Crystal record: HgAs4Sb4S (R3m)

This crystal was built from CdIn4Sb4S (R3m; itself a constructed crystal) by replacing Cd by Hg, then replacing In by As.

Method
PBEsol: plane-wave DFT (our DFT code), gave the structure
PET-OMat-S: machine-learned potential, relaxed for itself

Computing times, on virtual CPUs of a shared AMD EPYC server
Method | k-points | One run
PBEsol (our DFT code) | 7×7×7 | 92 s on 1 CPU
PET-OMat-S | n/a | under 1 s on 1 CPU
One run is the wall time to compute the 10-atom cell from scratch, at fixed geometry with those k-points, plus any analysis of its bands, orbitals and charges, which differs between methods.

The cell's proportions changed by 44% as it relaxed. A machine-learned potential finds that this structure, once disturbed, distorts and gains at least 39 meV per atom. The formation energy's elemental references include the S8 molecule. The density of states is a broadened average over interpolated bands, and can be 20% or more from the value at the Fermi level itself.

Structure
The crystal is trigonal (R3m). Its primitive cell in fractional coordinates:
a, b, c = 3.929, 3.929, 22.892 Å; α, β, γ = 94.92°, 94.92°, 60°
S 0.6539 0.6539 0.9617
Hg 0.0023 0.0023 0.0068
As 0.8042 0.8042 0.4125
As 0.6119 0.6119 0.8356
As 0.3977 0.3977 0.1931
As 0.2093 0.2093 0.6278
Sb 0.8546 0.8546 0.5637
Sb 0.4495 0.4495 0.3484
Sb 0.257 0.257 0.771
Sb 0.0436 0.0436 0.1308

Properties
Property | Method and value
Formation energy (eV/atom) | PBEsol gives 0.125, PET-OMat-S gives 0.075
Volume per atom (Å³) | PBEsol gives 30.45, PET-OMat-S gives 35.97
Density of states at E_F (states/eV per atom) | PBEsol gives 0.24
Highest phonon at Γ (cm⁻¹) | PBEsol gives 227, PET-OMat-S gives 239

It has no band gap in PBEsol, and the states at the Fermi level are mainly As p and Sb p. r2SCAN in our DFT code has no result, as it relaxes the crystal to another structure. mBEEF in the program VASP has no result, as it relaxes the crystal to another structure.

Stability
At 0 K, PBEsol finds a vibration that is very soft or unstable. In PBEsol it is unstable against its elements.